Relaxed structures: P41212 SiO2(001) on Fm-3m SnTe(100)

4 cells of SiO2(001) on 5 of SnTe(100), with [010] along [01-3]; the film is strained by +1.1% and +1.1% in the plane and −0.5% along its normal. The learned potential PET-MAD placed the film on the substrate, for up to three pairs of terminations. DFT then relaxed up to 6 Å on each side of the interface, with the rest of the substrate held and the rest of the film rigid, and the same atoms of each slab alone.

The interface (88 O, 44 Si, 35 Sn and 35 Te atoms), relaxed in r2SCAN+rVV10:
202
Lattice="4.4811 8.9622 0 -8.9622 4.4811 0 0 0 53.76" pbc="T T F"
Te -2.251 2.232 6.828
Te -6.732 6.713 6.828
Te -2.25 6.714 6.828
Te 2.231 6.714 6.828
Te -2.251 11.195 6.828
Sn 0 0.02 6.932
Sn -4.481 4.501 6.932
Sn 0 4.501 6.932
Sn -4.481 8.982 6.932
Sn 0 8.982 6.932
Sn -2.249 2.244 9.85
Sn -6.73 6.725 9.85
Sn -2.249 6.725 9.85
Sn 2.232 6.725 9.85
Sn -2.249 11.206 9.85
Te -4.497 4.472 9.915
Te -0.016 4.472 9.915
Te -4.497 8.953 9.915
Te -0.016 8.953 9.915
Te 4.465 8.953 9.915
Sn 0 0 13.149
Te -2.24 2.24 13.149
Sn -4.481 4.481 13.149
Sn 0 4.481 13.149
Te -6.722 6.722 13.149
Te -2.24 6.722 13.149
Te 2.24 6.722 13.149
Sn -4.481 8.962 13.149
Sn 0 8.962 13.149
Te -2.24 11.203 13.149
Te 0 0 16.318
Sn -2.24 2.24 16.318
Te -4.481 4.481 16.318
Te 0 4.481 16.318
Sn -6.722 6.722 16.318
Sn -2.24 6.722 16.318
Sn 2.24 6.722 16.318
Te -4.481 8.962 16.318
Te 0 8.962 16.318
Sn -2.24 11.203 16.318
Sn 0 0 19.486
Te -2.24 2.24 19.486
Sn -4.481 4.481 19.486
Sn 0 4.481 19.486
Te -6.722 6.722 19.486
Te -2.24 6.722 19.486
Te 2.24 6.722 19.486
Sn -4.481 8.962 19.486
Sn 0 8.962 19.486
Te -2.24 11.203 19.486
Sn -2.167 2.225 22.528
Te -0.019 4.478 22.606
Te -4.486 8.93 22.572
Te 0.01 8.952 22.607
Te -4.507 4.451 22.735
Sn -2.242 6.736 22.723
Sn 2.273 6.682 22.74
Sn -6.759 6.781 22.654
Te 4.472 8.956 22.669
Sn -2.294 11.152 22.875
Te -6.706 7.005 25.565
Sn -4.718 4.728 25.818
Te 2.343 6.712 25.755
Te -2.384 6.82 25.762
Te -2.304 11.134 25.926
Sn 0.175 9.002 25.962
Sn -4.511 9.018 26.378
Sn -8.305 4.764 26.674
Te -2.413 2.268 26.832
Sn -0.018 5.638 27.117
O -6.682 5.015 27.948
O 0.084 7.745 27.864
Si -4.602 8.401 29.041
Si -2.276 1.694 29.252
Si -6.056 5.49 29.325
O -5.363 6.972 29.286
Si 0.643 7.868 29.373
O -3.038 8.329 29.532
O -0.678 1.61 29.584
O 1.616 6.591 29.631
O 1.459 9.249 29.602
O -4.905 4.417 29.72
O -5.271 9.544 30.008
O -2.88 2.847 30.219
O -0.591 7.712 30.397
O -7.201 5.462 30.479
Si 2.388 5.684 30.728
Si -4.25 3.461 30.828
Si -2.134 7.919 30.811
Si 0.219 1.175 30.873
O 1.485 4.435 31.22
O -0.715 11.17 31.227
O -2.765 6.552 31.393
O 4.022 8.78 31.412
O 0.182 2.277 32.047
O 2.718 6.616 32.012
O -2.106 9.034 31.977
O -3.972 4.347 32.154
Si 0.817 3.689 32.487
Si -1.423 10.411 32.466
Si -3.584 5.855 32.595
Si 3.139 8.08 32.566
O -0.441 4.571 32.968
O -4.892 6.721 32.995
O 1.848 8.959 32.996
O -2.661 11.307 32.971
O -7.082 7.972 33.697
O -0.367 10.171 33.677
O -2.637 5.755 33.892
O -4.898 12.405 33.873
Si -1.154 5.233 34.234
Si -5.635 7.474 34.234
Si 1.086 9.714 34.234
Si -3.395 11.955 34.234
O -2.525 2.031 34.693
O -7.006 4.271 34.693
O -0.284 6.512 34.693
O -4.765 8.753 34.693
O -1.296 4.219 35.481
O -5.777 6.459 35.481
O 0.944 8.7 35.481
O -3.537 10.94 35.481
Si -1.798 2.755 35.938
Si -6.279 4.996 35.938
Si 0.442 7.236 35.938
Si -4.039 9.477 35.938
O -0.519 1.886 36.397
O -5 4.127 36.397
O 1.721 6.367 36.397
O -2.76 8.608 36.397
O -2.814 2.898 37.185
O -7.295 5.139 37.185
O -0.574 7.379 37.185
O -5.055 9.62 37.185
Si 0.205 1.162 37.644
Si -4.276 3.402 37.644
Si 2.445 5.643 37.644
Si -2.036 7.883 37.644
O 1.575 4.364 38.101
O -2.906 6.605 38.101
O 3.815 8.845 38.101
O -0.666 11.086 38.101
O 0.347 2.178 38.89
O -4.134 4.419 38.89
O 2.588 6.659 38.89
O -1.893 8.9 38.89
Si 0.85 3.641 39.348
Si -3.631 5.881 39.348
Si 3.091 8.122 39.348
Si -1.39 10.362 39.348
O -0.43 4.508 39.808
O -4.911 6.748 39.808
O 1.811 8.989 39.808
O -2.67 11.229 39.808
O -2.616 5.738 40.594
O -7.097 7.979 40.594
O -0.375 10.219 40.594
O -4.856 12.46 40.594
Si -1.154 5.233 41.054
Si -5.635 7.474 41.054
Si 1.086 9.714 41.054
Si -3.395 11.955 41.054
O -2.525 2.031 41.513
O -7.006 4.271 41.513
O -0.284 6.512 41.513
O -4.765 8.753 41.513
O -1.314 4.228 42.309
O -5.795 6.468 42.309
O 0.927 8.709 42.309
O -3.554 10.949 42.309
Si -1.816 2.762 42.764
Si -6.297 5.003 42.764
Si 0.425 7.243 42.764
Si -4.056 9.484 42.764
O -0.543 1.905 43.255
O -5.024 4.146 43.255
O 1.697 6.386 43.255
O -2.784 8.627 43.255
O -2.846 2.9 43.997
O -7.327 5.14 43.997
O -0.606 7.381 43.997
O -5.087 9.621 43.997
Si 0.196 1.198 44.497
Si -4.285 3.438 44.497
Si 2.437 5.679 44.497
Si -2.044 7.919 44.497
O 1.517 4.451 45.006
O -2.964 6.692 45.006
O 3.757 8.932 45.006
O -0.724 11.173 45.006
O 0.463 2.229 45.714
O -4.018 4.47 45.714
O 2.704 6.71 45.714
O -1.777 8.951 45.714
Si -2.778 5.446 46.013
Si -7.259 7.686 46.013
Si -0.537 9.927 46.013
Si -5.019 12.167 46.013
O -1.583 5.202 46.902
O -6.064 7.443 46.902
O 0.658 9.684 46.902
O -3.823 11.924 46.902

The strained slab of P41212 SiO2(001) alone (88 O and 44 Si atoms), relaxed in r2SCAN+rVV10:
132
Lattice="4.4811 8.9622 0 -8.9622 4.4811 0 0 0 33.6" pbc="T T F"
O -6.692 5.621 7.235
O 0.045 7.879 7.235
Si -6.137 5.492 8.636
Si 0.589 7.734 8.64
O -5.036 4.329 9.064
O 1.685 6.566 9.064
O -0.729 1.66 9.18
O -5.289 6.918 9.161
O -2.97 8.382 9.175
O 1.435 9.155 9.182
Si -2.296 1.528 9.28
Si -4.537 8.249 9.274
O -2.989 2.875 9.68
O -5.228 9.595 9.683
O -7.199 5.327 9.917
O -0.48 7.56 9.913
Si -4.409 3.504 10.253
Si 2.313 5.743 10.254
Si 0.288 1.135 10.378
Si -1.954 7.856 10.374
O 1.485 4.448 10.755
O -0.757 11.172 10.754
O -2.742 6.558 10.929
O 3.985 8.796 10.932
O -1.971 8.966 11.55
O 0.268 2.243 11.555
O -4.073 4.401 11.561
O 2.648 6.641 11.561
Si 0.828 3.681 12.012
Si -1.412 10.403 12.01
Si -3.6 5.848 12.093
Si 3.123 8.088 12.094
O -0.447 4.532 12.508
O -4.883 6.746 12.513
O 1.841 8.987 12.513
O -2.687 11.253 12.508
O -7.082 7.973 13.233
O -0.36 10.213 13.231
O -2.658 5.687 13.39
O -4.899 12.407 13.391
Si -1.16 5.225 13.763
Si -5.641 7.465 13.763
Si 1.08 9.706 13.763
Si -3.401 11.946 13.763
O -2.531 2.022 14.222
O -7.012 4.263 14.222
O -0.29 6.503 14.222
O -4.771 8.744 14.222
O -1.302 4.21 15.01
O -5.783 6.45 15.01
O 0.938 8.691 15.01
O -3.543 10.931 15.01
Si -1.804 2.747 15.468
Si -6.285 4.987 15.468
Si 0.436 7.228 15.468
Si -4.045 9.468 15.468
O -0.525 1.878 15.927
O -5.006 4.118 15.927
O 1.715 6.359 15.927
O -2.766 8.599 15.927
O -2.82 2.889 16.714
O -7.301 5.13 16.714
O -0.58 7.37 16.714
O -5.061 9.611 16.714
Si 0.199 1.153 17.174
Si -4.282 3.393 17.174
Si 2.439 5.634 17.174
Si -2.041 7.874 17.174
O 1.569 4.356 17.63
O -2.912 6.596 17.63
O 3.809 8.837 17.63
O -0.672 11.077 17.63
O 0.341 2.17 18.419
O -4.14 4.41 18.419
O 2.582 6.651 18.419
O -1.899 8.891 18.419
Si 0.844 3.632 18.877
Si -3.637 5.873 18.877
Si 3.085 8.113 18.877
Si -1.396 10.354 18.877
O -0.436 4.499 19.338
O -4.917 6.739 19.338
O 1.805 8.98 19.338
O -2.676 11.22 19.338
O -2.622 5.729 20.124
O -7.103 7.97 20.124
O -0.381 10.21 20.124
O -4.862 12.451 20.124
Si -1.16 5.225 20.584
Si -5.641 7.465 20.584
Si 1.08 9.706 20.584
Si -3.401 11.946 20.584
O -2.531 2.022 21.043
O -7.012 4.263 21.043
O -0.29 6.503 21.043
O -4.771 8.744 21.043
O -1.32 4.219 21.838
O -5.801 6.46 21.838
O 0.921 8.7 21.838
O -3.56 10.941 21.838
Si -1.822 2.753 22.294
Si -6.303 4.994 22.294
Si 0.419 7.235 22.294
Si -4.062 9.475 22.294
O -0.549 1.897 22.785
O -5.03 4.137 22.785
O 1.691 6.378 22.785
O -2.79 8.618 22.785
O -2.852 2.891 23.526
O -7.333 5.131 23.526
O -0.612 7.372 23.526
O -5.093 9.613 23.526
Si 0.19 1.189 24.026
Si -4.291 3.429 24.026
Si 2.431 5.67 24.026
Si -2.05 7.91 24.026
O 1.511 4.443 24.536
O -2.97 6.683 24.536
O 3.751 8.924 24.536
O -0.73 11.164 24.536
O 0.457 2.221 25.244
O -4.024 4.461 25.244
O 2.698 6.702 25.244
O -1.783 8.942 25.244
Si -2.784 5.437 25.542
Si -7.265 7.678 25.542
Si -0.543 9.918 25.542
Si -5.024 12.159 25.542
O -1.589 5.194 26.432
O -6.07 7.434 26.432
O 0.652 9.675 26.432
O -3.829 11.915 26.432

The interface (88 O, 44 Si, 35 Sn and 35 Te atoms), relaxed in r2SCAN+rVV10:
202
Lattice="4.4811 8.9622 0 -8.9622 4.4811 0 0 0 53.76" pbc="T T F"
Te -2.251 2.232 7.044
Te -6.732 6.713 7.044
Te -2.25 6.714 7.044
Te 2.231 6.714 7.044
Te -2.251 11.195 7.044
Sn 0 0.02 7.148
Sn -4.481 4.501 7.148
Sn 0 4.501 7.148
Sn -4.481 8.982 7.148
Sn 0 8.982 7.148
Sn -2.249 2.244 10.066
Te -4.497 4.472 10.131
Te -0.016 4.472 10.131
Sn -6.73 6.725 10.066
Sn -2.249 6.725 10.066
Sn 2.232 6.725 10.066
Te -4.497 8.953 10.131
Te -0.016 8.953 10.131
Te 4.465 8.953 10.131
Sn -2.249 11.206 10.066
Sn 0 0 13.365
Te -2.24 2.24 13.365
Sn -4.481 4.481 13.365
Sn 0 4.481 13.365
Te -6.722 6.722 13.365
Te -2.24 6.722 13.365
Te 2.24 6.722 13.365
Sn -4.481 8.962 13.365
Sn 0 8.962 13.365
Te -2.24 11.203 13.365
Te 0 0 16.534
Sn -2.24 2.24 16.534
Te -4.481 4.481 16.534
Te 0 4.481 16.534
Sn -6.722 6.722 16.534
Sn -2.24 6.722 16.534
Sn 2.24 6.722 16.534
Te -4.481 8.962 16.534
Te 0 8.962 16.534
Sn -2.24 11.203 16.534
Sn 0 0 19.702
Te -2.24 2.24 19.702
Sn -4.481 4.481 19.702
Sn 0 4.481 19.702
Te -6.722 6.722 19.702
Te -2.24 6.722 19.702
Te 2.24 6.722 19.702
Sn -4.481 8.962 19.702
Sn 0 8.962 19.702
Te -2.24 11.203 19.702
Sn -2.327 2.285 22.735
Sn -2.203 6.678 22.731
Sn -2.198 11.208 22.733
Te -4.467 4.492 22.837
Te -0.018 4.518 22.768
Sn -6.786 6.757 22.84
Te -8.908 4.474 22.893
Sn 2.165 6.719 22.925
Te -4.458 8.995 22.867
Te 0.023 8.973 22.854
Te -7.129 7.266 25.691
Sn -4.768 8.911 25.897
Sn -0.301 0.168 25.953
Te 2.447 6.76 26.05
Sn -4.986 5.36 26.479
Sn -0.292 7.978 26.622
Te -1.512 5.122 26.825
Te 1.206 10.55 26.902
Te -2.496 12.132 27.247
Sn -0.674 2.727 28.117
O -5.096 6.642 28.106
O -0.225 7.533 28.65
Si -0.937 6.162 29.075
Si -3.17 1.764 29.435
Si -7.468 4.126 29.526
Si -5.855 6.871 29.482
O -2.15 2.98 29.607
O -6.86 8.164 29.557
O 4.366 8.799 29.653
O -6.728 5.524 29.844
O -2.314 6.402 29.879
O -0.225 10.97 29.86
O 0.003 5.159 29.955
O 1.881 9.437 30.248
O -4.762 7.209 30.632
O -2.537 11.954 30.59
Si 1.117 4.266 30.716
Si 3.256 8.843 30.85
Si -3.411 6.436 31.049
Si -1.298 11.023 31.061
O 0.456 2.981 31.437
O -3.901 4.941 31.417
O 2.928 7.366 31.365
O -1.838 9.55 31.429
O 1.824 5.108 31.89
O -0.602 0.708 32.09
O -2.771 7.208 32.316
O -5.072 2.728 32.35
Si 0.348 1.899 32.629
Si 2.642 6.326 32.554
Si -4.133 3.997 32.695
Si -1.911 8.523 32.682
O -2.675 3.47 33.117
O -7.167 5.8 33.092
O -0.428 8.059 33.1
O -4.91 10.245 33.103
O 1.831 6.997 33.792
O -0.345 2.559 33.926
O -4.833 4.802 33.905
O -2.599 9.263 33.937
Si -1.654 3.401 34.346
Si -6.135 5.642 34.346
Si 0.586 7.882 34.346
Si -3.895 10.123 34.346
O -1.153 4.865 34.805
O -5.634 7.105 34.805
O 1.087 9.346 34.805
O -3.394 11.586 34.805
O -2.381 2.679 35.593
O -6.862 4.919 35.593
O -0.14 7.16 35.593
O -4.621 9.401 35.593
Si -1.01 5.88 36.051
Si -5.491 8.121 36.051
Si 1.231 10.361 36.051
Si -3.25 12.602 36.051
O 2.009 4.142 36.51
O -2.472 6.382 36.51
O 4.249 8.623 36.51
O -0.232 10.863 36.51
O -0.286 5.153 37.297
O -4.767 7.394 37.297
O 1.954 9.634 37.297
O -2.527 11.875 37.297
Si 0.994 4.286 37.757
Si -3.487 6.527 37.757
Si 3.235 8.767 37.757
Si -1.246 11.008 37.757
O 0.494 2.823 38.213
O -3.987 5.063 38.213
O 2.734 7.304 38.213
O -1.746 9.544 38.213
O -0.518 0.529 39.002
O -4.999 2.77 39.002
O 1.722 5.01 39.002
O -2.759 7.251 39.002
Si 0.35 1.809 39.461
Si -4.131 4.05 39.461
Si 2.59 6.29 39.461
Si -1.891 8.531 39.461
O -2.67 3.546 39.921
O -7.151 5.786 39.921
O -0.429 8.027 39.921
O -4.91 10.267 39.921
O -0.374 2.535 40.707
O -4.855 4.776 40.707
O 1.867 7.016 40.707
O -2.614 9.257 40.707
Si -1.654 3.401 41.167
Si -6.135 5.642 41.167
Si 0.586 7.882 41.167
Si -3.895 10.123 41.167
O -1.153 4.865 41.626
O -5.634 7.105 41.626
O 1.087 9.346 41.626
O -3.394 11.586 41.626
O -2.383 2.684 42.419
O -6.864 4.925 42.419
O -0.142 7.165 42.419
O -4.623 9.406 42.419
Si -1.006 5.877 42.872
Si -5.487 8.117 42.872
Si 1.235 10.358 42.872
Si -3.246 12.599 42.872
O 2.009 4.135 43.329
O -2.472 6.376 43.329
O 4.249 8.616 43.329
O -0.232 10.857 43.329
O -0.273 5.171 44.124
O -4.754 7.411 44.124
O 1.967 9.652 44.124
O -2.514 11.892 44.124
Si 1.005 4.313 44.588
Si -3.476 6.553 44.588
Si 3.246 8.794 44.588
Si -1.235 11.034 44.588
O 0.477 2.863 45.07
O -4.004 5.104 45.07
O 2.717 7.344 45.07
O -1.764 9.585 45.07
O -0.43 0.561 45.788
O -4.911 2.801 45.788
O 1.811 5.042 45.788
O -2.67 7.283 45.788
Si -3.68 3.813 45.965
Si -8.162 6.053 45.965
Si -1.44 8.294 45.965
Si -5.921 10.535 45.965
O -2.387 3.541 46.7
O -6.868 5.782 46.7
O -0.146 8.022 46.7
O -4.627 10.263 46.7

The strained slab of P41212 SiO2(001) alone (88 O and 44 Si atoms), relaxed in r2SCAN+rVV10:
132
Lattice="4.4811 8.9622 0 -8.9622 4.4811 0 0 0 32" pbc="T T F"
O -5.519 6.629 6.639
O 1.54 9.294 6.581
Si 0.934 9.429 7.962
Si -5.9 7.028 8.053
O -0.214 10.556 8.344
O -6.948 8.259 8.403
O 0.137 7.954 8.47
O -2.232 6.629 8.565
Si -0.664 6.657 8.622
O -4.545 13.28 8.552
Si -7.463 4.356 8.703
O -6.689 5.679 8.848
O -0.024 5.278 8.981
O -2.331 11.921 8.955
O -4.724 7.375 9.182
O 1.952 9.641 9.273
Si 1.104 4.25 9.605
Si -1.126 10.972 9.565
Si -3.433 6.628 9.702
Si 3.25 8.859 9.722
O -3.769 5.112 10.12
O 2.884 7.346 10.138
O -1.828 9.68 10.234
O 0.332 2.997 10.27
O -4.924 2.858 10.758
O 1.812 5.059 10.811
O -0.495 0.604 10.983
O -2.774 7.358 10.99
Si -4.072 4.098 11.333
Si 2.641 6.326 11.357
Si 0.336 1.907 11.457
Si -1.896 8.63 11.451
O -2.653 3.55 11.872
O -7.151 5.877 11.872
O -0.425 8.089 11.859
O -4.883 10.283 11.866
O -4.878 4.806 12.555
O 1.847 7.035 12.584
O -2.575 9.304 12.739
O -0.353 2.554 12.754
Si -1.645 3.439 13.115
Si -6.126 5.68 13.115
Si 0.596 7.92 13.115
Si -3.885 10.161 13.115
O -1.143 4.902 13.574
O -5.625 7.143 13.574
O 1.097 9.384 13.574
O -3.384 11.624 13.574
O -2.371 2.717 14.362
O -6.852 4.957 14.362
O -0.131 7.198 14.362
O -4.612 9.438 14.362
Si -1 5.918 14.819
Si -5.481 8.159 14.819
Si 1.241 10.399 14.819
Si -3.24 12.64 14.819
O 2.019 4.179 15.278
O -2.462 6.42 15.278
O 4.259 8.661 15.278
O -0.222 10.901 15.278
O -0.276 5.191 16.066
O -4.757 7.432 16.066
O 1.964 9.672 16.066
O -2.517 11.913 16.066
Si 1.004 4.324 16.525
Si -3.477 6.565 16.525
Si 3.245 8.805 16.525
Si -1.236 11.046 16.525
O 0.504 2.861 16.982
O -3.977 5.101 16.982
O 2.744 7.342 16.982
O -1.737 9.582 16.982
O -0.508 0.567 17.771
O -4.989 2.807 17.771
O 1.732 5.048 17.771
O -2.749 7.288 17.771
Si 0.36 1.847 18.229
Si -4.121 4.087 18.229
Si 2.6 6.328 18.229
Si -1.881 8.568 18.229
O -2.66 3.583 18.689
O -7.141 5.824 18.689
O -0.419 8.064 18.689
O -4.9 10.305 18.689
O -0.364 2.573 19.476
O -4.845 4.813 19.476
O 1.877 7.054 19.476
O -2.604 9.294 19.476
Si -1.645 3.439 19.936
Si -6.126 5.68 19.936
Si 0.596 7.92 19.936
Si -3.885 10.161 19.936
O -1.143 4.902 20.395
O -5.625 7.143 20.395
O 1.097 9.384 20.395
O -3.384 11.624 20.395
O -2.373 2.722 21.188
O -6.854 4.963 21.188
O -0.133 7.203 21.188
O -4.614 9.444 21.188
Si -0.996 5.915 21.64
Si -5.477 8.155 21.64
Si 1.244 10.396 21.64
Si -3.237 12.636 21.64
O 2.018 4.173 22.097
O -2.462 6.414 22.097
O 4.259 8.654 22.097
O -0.222 10.895 22.097
O -0.264 5.208 22.893
O -4.745 7.449 22.893
O 1.977 9.69 22.893
O -2.504 11.93 22.893
Si 1.015 4.351 23.356
Si -3.466 6.591 23.356
Si 3.255 8.832 23.356
Si -1.226 11.072 23.356
O 0.487 2.901 23.838
O -3.994 5.142 23.838
O 2.727 7.382 23.838
O -1.754 9.623 23.838
O -0.42 0.599 24.556
O -4.901 2.839 24.556
O 1.821 5.08 24.556
O -2.66 7.32 24.556
Si -3.671 3.851 24.733
Si -8.152 6.091 24.733
Si -1.43 8.332 24.733
Si -5.911 10.572 24.733
O -2.377 3.579 25.468
O -6.858 5.82 25.468
O -0.136 8.06 25.468
O -4.617 10.301 25.468
